Relaxed crystal structures

Te17Se12 (P1), relaxed in r2SCAN+rVV10:
{"group": "P1", "cell": {"a": 10.104, "b": 11.269, "c": 11.452, "alpha": 120.46, "beta": 97.65, "gamma": 107.41}, "sites": [["Te", "1a", 0, 0, 0], ["Te", "1a", -0.0047, 0.153, 0.4263], ["Te", "1a", 0.1257, 0.4311, 0.9734], ["Te", "1a", 0.1343, 0.7066, 0.5882], ["Te", "1a", 0.1198, 0.6983, 0.3438], ["Te", "1a", 0.2851, 1.0415, 0.3173], ["Te", "1a", 0.4146, 0.7624, 0.7158], ["Te", "1a", 0.3846, 0.4607, 0.3179], ["Te", "1a", 0.3763, 0.7765, 0.0582], ["Te", "1a", 0.4329, 0.4399, 0.0771], ["Te", "1a", 0.5309, 0.11, 0.9454], ["Te", "1a", 0.5588, 0.6309, 0.9238], ["Te", "1a", 0.5396, 1.0219, 0.6021], ["Te", "1a", 0.6796, 0.5469, 0.4618], ["Te", "1a", 0.6354, 0.2024, 0.509], ["Te", "1a", 0.7936, 0.4969, 0.7742], ["Te", "1a", 0.8077, 1.0284, 0.7023], ["Se", "1a", 0.0603, 0.3884, 0.162], ["Se", "1a", 0.0472, 0.8376, 0.0765], ["Se", "1a", 0.1651, 0.3909, 0.6632], ["Se", "1a", 0.1956, 1.0134, 0.5025], ["Se", "1a", 0.3015, 0.1434, 0.8802], ["Se", "1a", 0.3989, 0.4751, 0.6296], ["Se", "1a", 0.4883, 1.0718, 0.1423], ["Se", "1a", 0.5879, 0.7943, 0.2229], ["Se", "1a", 0.8163, 0.7974, 0.4898], ["Se", "1a", 0.7865, 1.033, 0.0893], ["Se", "1a", 0.8504, 0.424, 0.9423], ["Se", "1a", 0.897, 0.2784, 0.315]]}

GeTe2 (I-42d), relaxed in r2SCAN+rVV10:
{"group": "I-42d", "cell": {"a": 6.147, "c": 10.747}, "sites": [["Ge", "4a", 0, 0, 0], ["Te", "8d", 0.2611, 0.25, 0.125]]}

GeTe2 (P-3m1), relaxed in r2SCAN+rVV10:
{"group": "P-3m1", "cell": {"a": 3.844, "c": 6.646}, "sites": [["Ge", "1a", 0, 0, 0], ["Te", "2d", "1/3", "2/3", 0.2592]]}

IrAs2 (P21/c), relaxed in r2SCAN+rVV10:
{"group": "P2_1/c", "cell": {"a": 6.071, "b": 6.082, "c": 6.172, "beta": 112.98}, "sites": [["Ir", "4e", 0.2275, 0.0003, 0.2082], ["As", "4e", 0.1618, 0.1292, 0.8156], ["As", "4e", 0.3455, 0.6259, 0.1262]]}

Bi4S3 (R-3m), relaxed in r2SCAN+rVV10:
{"group": "R-3m", "cell": {"a": 4.163, "c": 39.859}, "sites": [["Bi", "6c", 0, 0, 0.1442], ["Bi", "6c", 0, 0, 0.2892], ["S", "3a", 0, 0, 0], ["S", "6c", 0, 0, 0.412]]}
